Relaxed structures: Ni3Sb

Films of Ni3Sb with (100) faces were cut to different thicknesses. Each has the bulk's composition, and bare surfaces. The in-plane lattice was held at the bulk's, and all atoms relaxed.

Ni3Sb (I4/mmm), relaxed in r2SCAN:
{"group": "I4/mmm", "cell": {"a": 3.675, "c": 14.909}, "sites": [["Ni", "4c", 0, 0.5, 0], ["Ni", "4d", 0, 0.5, 0.25], ["Ni", "4e", 0, 0, 0.1178], ["Sb", "4e", 0, 0, 0.3704]]}

Ni3Sb (I4/mmm), relaxed in PBEsol:
{"group": "I4/mmm", "cell": {"a": 3.661, "c": 14.865}, "sites": [["Ni", "4c", 0, 0.5, 0], ["Ni", "4d", 0, 0.5, 0.25], ["Ni", "4e", 0, 0, 0.1179], ["Sb", "4e", 0, 0, 0.3706]]}

The (100) surface of Ni3Sb (I4/mmm), 3.7 Å film, relaxed in r2SCAN:
16
Lattice="14.9086 0 0 0 3.6745 0 0 0 14.8304" pbc="T T F"
Sb 1.944 1.837 5.991
Sb 12.964 1.837 5.991
Ni 0 0 6.164
Ni 4.039 0 6.751
Ni 10.869 0 6.751
Ni 7.454 0 7.108
Ni 5.658 1.837 7.078
Ni 9.251 1.837 7.078
Ni 0 1.837 7.723
Ni 1.796 0 7.752
Ni 13.112 0 7.752
Ni 3.415 1.837 8.079
Ni 11.494 1.837 8.079
Ni 7.454 1.837 8.666
Sb 5.51 0 8.84
Sb 9.399 0 8.84

The (100) surface of Ni3Sb (I4/mmm), 3.7 Å film, relaxed in PBEsol:
16
Lattice="14.8649 0 0 0 3.6609 0 0 0 14.8304" pbc="T T F"
Sb 1.936 1.83 6.051
Sb 12.929 1.83 6.051
Ni 0 0 6.243
Ni 3.985 0 6.718
Ni 10.88 0 6.718
Ni 7.432 0 7.035
Ni 5.628 1.83 7.007
Ni 9.237 1.83 7.007
Ni 1.804 0 7.823
Ni 13.06 0 7.823
Ni 0 1.83 7.795
Ni 3.448 1.83 8.112
Ni 11.417 1.83 8.112
Ni 7.432 1.83 8.588
Sb 5.497 0 8.779
Sb 9.368 0 8.779

The (100) surface of Ni3Sb (I4/mmm), 5.5 Å film, relaxed in r2SCAN:
24
Lattice="14.9086 0 0 0 3.6745 0 0 0 16.6609" pbc="T T F"
Sb 1.898 1.837 6.375
Sb 13.011 1.837 6.375
Ni 0 0 6.649
Ni 3.679 0 6.647
Ni 7.454 0 6.643
Ni 11.23 0 6.647
Ni 5.59 1.837 6.637
Ni 9.319 1.837 6.637
Ni 1.798 0 8.33
Sb 5.56 0 8.33
Sb 9.349 0 8.33
Ni 13.11 0 8.33
Ni 0 1.837 8.33
Ni 3.61 1.837 8.33
Ni 7.454 1.837 8.33
Ni 11.299 1.837 8.33
Ni 0 0 10.012
Ni 3.679 0 10.014
Ni 7.454 0 10.017
Ni 11.23 0 10.014
Ni 5.59 1.837 10.024
Ni 9.319 1.837 10.024
Sb 1.898 1.837 10.286
Sb 13.011 1.837 10.286

The (100) surface of Ni3Sb (I4/mmm), 5.5 Å film, relaxed in PBEsol:
24
Lattice="14.8649 0 0 0 3.6609 0 0 0 16.6609" pbc="T T F"
Sb 1.889 1.83 6.376
Sb 12.976 1.83 6.376
Ni 3.676 0 6.647
Ni 7.432 0 6.636
Ni 11.189 0 6.647
Ni 5.566 1.83 6.634
Ni 9.299 1.83 6.634
Ni 0 0 6.668
Ni 1.803 0 8.33
Sb 5.55 0 8.33
Sb 9.315 0 8.33
Ni 13.061 0 8.33
Ni 0 1.83 8.33
Ni 3.594 1.83 8.33
Ni 7.432 1.83 8.33
Ni 11.271 1.83 8.33
Ni 0 0 9.993
Ni 3.676 0 10.014
Ni 7.432 0 10.025
Ni 11.189 0 10.014
Ni 5.566 1.83 10.027
Ni 9.299 1.83 10.027
Sb 1.889 1.83 10.285
Sb 12.976 1.83 10.285

The (100) surface of Ni3Sb (I4/mmm), 7.3 Å film, relaxed in r2SCAN:
32
Lattice="14.9086 0 0 0 3.6745 0 0 0 18.4913" pbc="T T F"
Sb 1.926 1.837 6.355
Sb 12.982 1.837 6.355
Ni 0 0 6.636
Ni 3.697 0 6.616
Ni 11.211 0 6.616
Ni 5.605 1.837 6.635
Ni 9.304 1.837 6.635
Ni 7.454 0 6.658
Ni 1.809 0 8.311
Sb 5.559 0 8.345
Sb 9.35 0 8.345
Ni 13.1 0 8.311
Ni 0 1.837 8.312
Ni 3.669 1.837 8.326
Ni 7.454 1.837 8.348
Ni 11.239 1.837 8.326
Ni 0 0 10.143
Sb 1.895 1.837 10.147
Sb 13.013 1.837 10.147
Ni 3.785 0 10.165
Ni 7.454 0 10.179
Ni 11.124 0 10.165
Ni 5.645 1.837 10.18
Ni 9.263 1.837 10.18
Ni 0 1.837 11.833
Ni 1.85 0 11.856
Ni 13.059 0 11.856
Ni 3.757 1.837 11.875
Ni 7.454 1.837 11.856
Ni 11.152 1.837 11.875
Sb 5.528 0 12.137
Sb 9.381 0 12.137

The (100) surface of Ni3Sb (I4/mmm), 7.3 Å film, relaxed in PBEsol:
32
Lattice="14.8649 0 0 0 3.6609 0 0 0 18.4913" pbc="T T F"
Sb 1.912 1.83 6.364
Sb 12.953 1.83 6.364
Ni 0 0 6.65
Ni 3.69 0 6.621
Ni 11.175 0 6.621
Ni 5.579 1.83 6.634
Ni 9.285 1.83 6.634
Ni 7.432 0 6.654
Ni 1.809 0 8.314
Sb 5.546 0 8.346
Sb 9.319 0 8.346
Ni 13.056 0 8.314
Ni 0 1.83 8.319
Ni 3.656 1.83 8.33
Ni 7.432 1.83 8.349
Ni 11.209 1.83 8.33
Ni 0 0 10.142
Sb 1.886 1.83 10.145
Sb 12.979 1.83 10.145
Ni 3.777 0 10.161
Ni 7.432 0 10.173
Ni 11.088 0 10.161
Ni 5.624 1.83 10.177
Ni 9.241 1.83 10.177
Ni 0 1.83 11.837
Ni 7.432 1.83 11.841
Ni 1.853 0 11.857
Ni 13.012 0 11.857
Ni 3.742 1.83 11.87
Ni 11.123 1.83 11.87
Sb 5.52 0 12.127
Sb 9.345 0 12.127

The (100) surface of Ni3Sb (I4/mmm), 9.2 Å film, relaxed in r2SCAN:
40
Lattice="14.9086 0 0 0 3.6745 0 0 0 20.3217" pbc="T T F"
Sb 1.921 1.837 6.347
Sb 12.988 1.837 6.347
Ni 0 0 6.626
Ni 3.678 0 6.615
Ni 11.23 0 6.615
Ni 5.622 1.837 6.63
Ni 9.287 1.837 6.63
Ni 7.454 0 6.691
Ni 1.784 0 8.304
Sb 5.524 0 8.331
Sb 9.384 0 8.331
Ni 13.125 0 8.304
Ni 0 1.837 8.3
Ni 3.651 1.837 8.324
Ni 11.258 1.837 8.324
Ni 7.454 1.837 8.371
Ni 0 0 10.161
Ni 3.717 0 10.161
Ni 7.454 0 10.161
Ni 11.191 0 10.161
Sb 1.879 1.837 10.161
Ni 5.628 1.837 10.161
Ni 9.281 1.837 10.161
Sb 13.03 1.837 10.161
Ni 1.784 0 12.018
Sb 5.524 0 11.99
Sb 9.384 0 11.99
Ni 13.125 0 12.018
Ni 0 1.837 12.022
Ni 3.651 1.837 11.997
Ni 7.454 1.837 11.951
Ni 11.258 1.837 11.997
Ni 7.454 0 13.63
Ni 0 0 13.696
Ni 3.678 0 13.707
Ni 11.23 0 13.707
Ni 5.622 1.837 13.691
Ni 9.287 1.837 13.691
Sb 1.921 1.837 13.975
Sb 12.988 1.837 13.975

The (100) surface of Ni3Sb (I4/mmm), 9.2 Å film, relaxed in PBEsol:
40
Lattice="14.8649 0 0 0 3.6609 0 0 0 20.3217" pbc="T T F"
Sb 1.908 1.83 6.357
Sb 12.957 1.83 6.357
Ni 0 0 6.647
Ni 3.673 0 6.624
Ni 11.192 0 6.624
Ni 5.594 1.83 6.632
Ni 9.271 1.83 6.632
Ni 7.432 0 6.687
Ni 1.785 0 8.31
Sb 5.515 0 8.338
Sb 9.35 0 8.338
Ni 13.08 0 8.31
Ni 0 1.83 8.312
Ni 3.64 1.83 8.331
Ni 11.225 1.83 8.331
Ni 7.432 1.83 8.37
Ni 0 0 10.161
Ni 3.711 0 10.161
Ni 7.432 0 10.161
Ni 11.154 0 10.161
Sb 1.873 1.83 10.161
Ni 5.612 1.83 10.161
Ni 9.253 1.83 10.161
Sb 12.992 1.83 10.161
Ni 1.785 0 12.012
Sb 5.515 0 11.984
Sb 9.35 0 11.984
Ni 13.08 0 12.012
Ni 0 1.83 12.01
Ni 3.64 1.83 11.99
Ni 7.432 1.83 11.952
Ni 11.225 1.83 11.99
Ni 7.432 0 13.635
Ni 0 0 13.675
Ni 3.673 0 13.697
Ni 11.192 0 13.697
Ni 5.594 1.83 13.69
Ni 9.271 1.83 13.69
Sb 1.908 1.83 13.965
Sb 12.957 1.83 13.965
